Relaxed structures: Pnma GeS(100) on Cmce LaOS(110)

5 cells of GeS(100) on 2 of LaOS(110), with [011] along [001]; the film is strained by +4.0% and +3.7% in the plane and −2.1% along its normal. The learned potential PET-MAD placed the film on the substrate, for up to three pairs of terminations. DFT then relaxed up to 6 Å on each side of the interface, with the rest of the substrate held and the rest of the film rigid, and the same atoms of each slab alone.

The interface (50 Ge, 28 La, 28 O and 78 S atoms), relaxed in r2SCAN+rVV10:
184
Lattice="5.9226 0 0 0 14.46 0 0 0 57.6" pbc="T T F"
S 3.828 0.259 6.976
S 3.828 7.489 6.976
La 0.01 5.305 7.313
La 0.01 12.535 7.313
O 1.356 3.751 8.037
O 4.545 3.823 7.97
O 1.356 10.981 8.037
O 4.545 11.053 7.97
S 2.324 7.078 8.403
S 2.324 14.308 8.403
La 5.885 2.023 8.74
La 5.885 9.253 8.74
La 2.954 4.139 9.651
La 2.954 11.369 9.651
S 5.21 6.43 9.904
S 5.21 13.66 9.904
O 4.437 2.459 10.528
O 4.437 9.689 10.528
O 1.469 2.421 10.598
O 1.469 9.651 10.598
S 0.779 5.774 11.242
S 0.779 13.004 11.242
La 2.952 0.782 11.426
La 2.952 8.011 11.426
La 0 2.924 12.383
La 0 10.154 12.383
S 3.702 5.163 12.578
S 3.702 12.393 12.578
O 4.442 1.258 13.223
O 4.442 8.488 13.223
O 1.481 1.231 13.282
O 1.481 8.461 13.282
S 2.221 4.556 13.927
S 2.221 11.787 13.927
La 0 6.795 14.123
La 0 14.025 14.123
La 2.961 1.709 15.086
La 2.961 8.939 15.086
S 5.182 3.948 15.282
S 5.182 11.178 15.282
O 4.442 0.043 15.927
O 4.442 7.273 15.927
O 1.481 0.016 15.986
O 1.481 7.246 15.986
S 0.741 3.342 16.631
S 0.741 10.572 16.631
La 2.961 5.58 16.826
La 2.961 12.81 16.826
La 0 0.494 17.79
La 0 7.724 17.79
S 3.702 2.733 17.985
S 3.702 9.963 17.985
O 4.442 6.058 18.63
O 4.442 13.288 18.63
O 1.481 6.032 18.689
O 1.481 13.261 18.689
S 2.221 2.127 19.334
S 2.221 9.357 19.334
La 0 4.365 19.529
La 0 11.595 19.529
La 2.962 6.51 20.491
La 2.963 13.74 20.484
S 5.188 1.516 20.694
S 5.166 8.74 20.716
O 4.456 4.876 21.331
O 4.431 12.085 21.314
O 1.497 4.829 21.381
O 1.478 12.061 21.376
S 0.729 0.888 22.059
S 0.688 8.104 22.098
La 2.996 3.16 22.296
La 2.942 10.379 22.301
La 5.917 12.486 23.14
La 0.038 5.249 23.17
S 3.765 0.263 23.529
S 3.678 7.433 23.66
O 4.607 3.547 23.927
O 4.525 10.803 23.923
O 1.444 3.53 23.986
O 1.366 10.76 23.976
S 2.147 14.138 24.739
La 0.071 2.061 24.774
La 5.907 9.323 24.805
S 2.032 7.013 24.886
Ge 1.855 13.605 27.11
Ge 2.643 7.92 27.228
Ge 3.787 2.36 27.339
Ge 0.163 5.059 27.297
Ge 4.421 10.98 27.266
S 4.252 13.37 27.409
S 2.125 10.48 27.484
S 1.535 1.699 27.569
S 3.678 4.745 27.642
S 0.235 7.47 27.554
S 5.157 10.501 29.533
S 4.333 1.765 29.567
S 0.736 4.621 29.578
S 3.11 7.497 29.752
S 1.755 13.329 29.753
Ge 0.801 2.17 29.886
Ge 5.412 8.073 29.938
Ge 1.676 10.916 29.86
Ge 4.131 13.708 29.856
Ge 3.151 5.106 29.986
Ge 2.88 2.845 32.48
Ge 5.249 5.737 32.48
Ge 1.695 8.629 32.48
Ge 4.064 11.521 32.48
Ge 0.51 14.413 32.48
S 2.912 0.4 32.792
S 5.281 3.292 32.792
S 1.728 6.184 32.792
S 4.097 9.076 32.792
S 0.543 11.968 32.792
S 5.873 0.403 34.792
S 2.32 3.295 34.792
S 4.689 6.187 34.792
S 1.135 9.079 34.792
S 3.504 11.971 34.792
Ge 5.844 2.848 35.107
Ge 2.29 5.739 35.107
Ge 4.659 8.632 35.107
Ge 1.106 11.524 35.107
Ge 3.475 14.416 35.107
Ge 3.698 2.141 37.625
Ge 0.145 5.033 37.625
Ge 2.514 7.925 37.625
Ge 4.883 10.817 37.625
Ge 1.329 13.709 37.625
S 1.299 1.687 37.944
S 3.668 4.579 37.944
S 0.115 7.471 37.944
S 2.484 10.364 37.944
S 4.853 13.255 37.944
S 4.261 1.69 39.936
S 0.707 4.582 39.936
S 3.076 7.474 39.936
S 5.445 10.366 39.936
S 1.892 13.258 39.936
Ge 0.737 2.139 40.254
Ge 3.106 5.031 40.254
Ge 5.475 7.923 40.254
Ge 1.921 10.815 40.254
Ge 4.29 13.707 40.254
Ge 2.88 2.845 42.776
Ge 5.249 5.737 42.776
Ge 1.695 8.629 42.776
Ge 4.064 11.521 42.776
Ge 0.51 14.413 42.776
S 2.912 0.4 43.088
S 5.281 3.292 43.088
S 1.728 6.184 43.088
S 4.097 9.076 43.088
S 0.543 11.968 43.088
S 5.873 0.403 45.088
S 2.32 3.295 45.088
S 4.689 6.187 45.088
S 1.135 9.079 45.088
S 3.504 11.971 45.088
Ge 5.844 2.848 45.402
Ge 2.29 5.739 45.402
Ge 4.659 8.632 45.402
Ge 1.106 11.524 45.402
Ge 3.475 14.416 45.402
Ge 3.77 2.121 48.015
Ge 0.216 5.013 48.015
Ge 2.585 7.905 48.015
Ge 4.954 10.797 48.015
Ge 1.401 13.689 48.015
S 1.37 1.668 48.33
S 3.739 4.56 48.33
S 0.186 7.452 48.33
S 2.555 10.344 48.33
S 4.924 13.236 48.33
S 4.346 1.656 50.301
S 0.793 4.548 50.301
S 3.162 7.44 50.301
S 5.531 10.332 50.301
S 1.977 13.224 50.301
Ge 0.825 2.11 50.621
Ge 3.194 5.002 50.621
Ge 5.563 7.894 50.621
Ge 2.01 10.786 50.621
Ge 4.378 13.678 50.621

The strained slab of Pnma GeS(100) alone (50 Ge and 50 S atoms), relaxed in r2SCAN+rVV10:
100
Lattice="5.9226 0 0 0 14.46 0 0 0 38.4" pbc="T T F"
Ge 4.902 10.863 7.55
Ge 3.719 2.187 7.551
Ge 0.165 5.08 7.55
Ge 2.533 7.971 7.551
Ge 1.348 13.755 7.55
S 1.315 1.739 7.845
S 3.683 4.631 7.845
S 0.129 7.524 7.844
S 2.498 10.415 7.845
S 4.867 13.306 7.844
S 4.261 1.75 9.845
S 0.708 4.643 9.845
S 3.078 7.534 9.844
S 5.446 10.426 9.844
S 1.892 13.319 9.844
Ge 0.744 2.2 10.147
Ge 3.113 5.091 10.148
Ge 5.483 7.983 10.147
Ge 1.928 10.875 10.147
Ge 4.298 13.767 10.147
Ge 0.464 0.019 12.739
Ge 2.833 2.911 12.739
Ge 5.202 5.803 12.739
Ge 1.648 8.695 12.739
Ge 4.017 11.587 12.739
S 2.865 0.466 13.051
S 5.234 3.358 13.051
S 1.681 6.25 13.051
S 4.05 9.142 13.051
S 0.496 12.034 13.051
S 5.826 0.469 15.051
S 2.273 3.361 15.051
S 4.642 6.253 15.051
S 1.088 9.145 15.051
S 3.457 12.037 15.051
Ge 3.428 0.022 15.366
Ge 5.797 2.914 15.366
Ge 2.244 5.806 15.366
Ge 4.613 8.698 15.366
Ge 1.059 11.59 15.366
Ge 3.651 2.207 17.884
Ge 0.098 5.099 17.884
Ge 2.467 7.991 17.884
Ge 4.836 10.883 17.884
Ge 1.282 13.775 17.884
S 1.252 1.754 18.202
S 3.621 4.646 18.202
S 0.068 7.538 18.202
S 2.437 10.43 18.202
S 4.806 13.322 18.202
S 4.214 1.757 20.195
S 0.66 4.649 20.195
S 3.03 7.541 20.195
S 5.399 10.433 20.195
S 1.845 13.325 20.195
Ge 0.69 2.206 20.513
Ge 3.059 5.098 20.513
Ge 5.428 7.99 20.513
Ge 1.874 10.882 20.513
Ge 4.243 13.774 20.513
Ge 0.464 0.019 23.034
Ge 2.833 2.911 23.034
Ge 5.202 5.803 23.034
Ge 1.648 8.695 23.034
Ge 4.017 11.587 23.034
S 2.865 0.466 23.347
S 5.234 3.358 23.347
S 1.681 6.25 23.347
S 4.05 9.142 23.347
S 0.496 12.034 23.347
S 5.826 0.469 25.347
S 2.273 3.361 25.347
S 4.642 6.253 25.347
S 1.088 9.145 25.347
S 3.457 12.037 25.347
Ge 3.428 0.022 25.661
Ge 5.797 2.914 25.661
Ge 2.244 5.806 25.661
Ge 4.613 8.698 25.661
Ge 1.059 11.59 25.661
Ge 3.723 2.188 28.274
Ge 0.17 5.08 28.274
Ge 2.538 7.972 28.274
Ge 4.908 10.864 28.274
Ge 1.354 13.756 28.274
S 1.323 1.735 28.589
S 3.692 4.627 28.589
S 0.139 7.519 28.589
S 2.508 10.411 28.589
S 4.877 13.303 28.589
S 4.3 1.722 30.56
S 0.746 4.614 30.56
S 3.115 7.506 30.56
S 5.484 10.398 30.56
S 1.931 13.29 30.56
Ge 0.778 2.177 30.88
Ge 3.147 5.069 30.88
Ge 5.516 7.961 30.88
Ge 1.963 10.853 30.88
Ge 4.332 13.745 30.88
